Relaxed crystal structures

Mg36N (P-3m1), no spin, relaxed in r2SCAN:
{"group": "P-3m1", "cell": {"a": 9.528, "c": 10.316}, "sites": [["N", "1a", 0, 0, 0], ["Mg", "6i", 0.1062, 0.8938, 0.1195], ["Mg", "6i", 0.4449, 0.5551, 0.123], ["Mg", "6i", 0.7755, 0.2245, 0.1295], ["Mg", "6i", 0.1114, 0.8886, 0.6246], ["Mg", "6i", 0.4445, 0.5555, 0.6225], ["Mg", "6i", 0.7782, 0.2218, 0.6279]]}

Mg36O (P3m1), no spin, relaxed in r2SCAN:
{"group": "P3m1", "cell": {"a": 9.566, "c": 10.35}, "sites": [["O", "1a", 0, 0, 0.2039], ["Mg", "1a", 0, 0, 0.0125], ["Mg", "1b", "1/3", "2/3", -0.0002], ["Mg", "1c", "2/3", "1/3", -0.0016], ["Mg", "6e", 0.3365, 0.0001, -0.0006], ["Mg", "3d", 0.1133, 0.8867, 0.2538], ["Mg", "3d", 0.4451, 0.5549, 0.2499], ["Mg", "3d", 0.7756, 0.2244, 0.2502], ["Mg", "1a", 0, 0, 0.5153], ["Mg", "1b", "1/3", "2/3", 0.4987], ["Mg", "1c", "2/3", "1/3", 0.5016], ["Mg", "6e", 0.3324, 0, 0.5011], ["Mg", "3d", 0.1113, 0.8887, 0.7571], ["Mg", "3d", 0.4443, 0.5557, 0.7494], ["Mg", "3d", 0.7778, 0.2222, 0.7495]]}
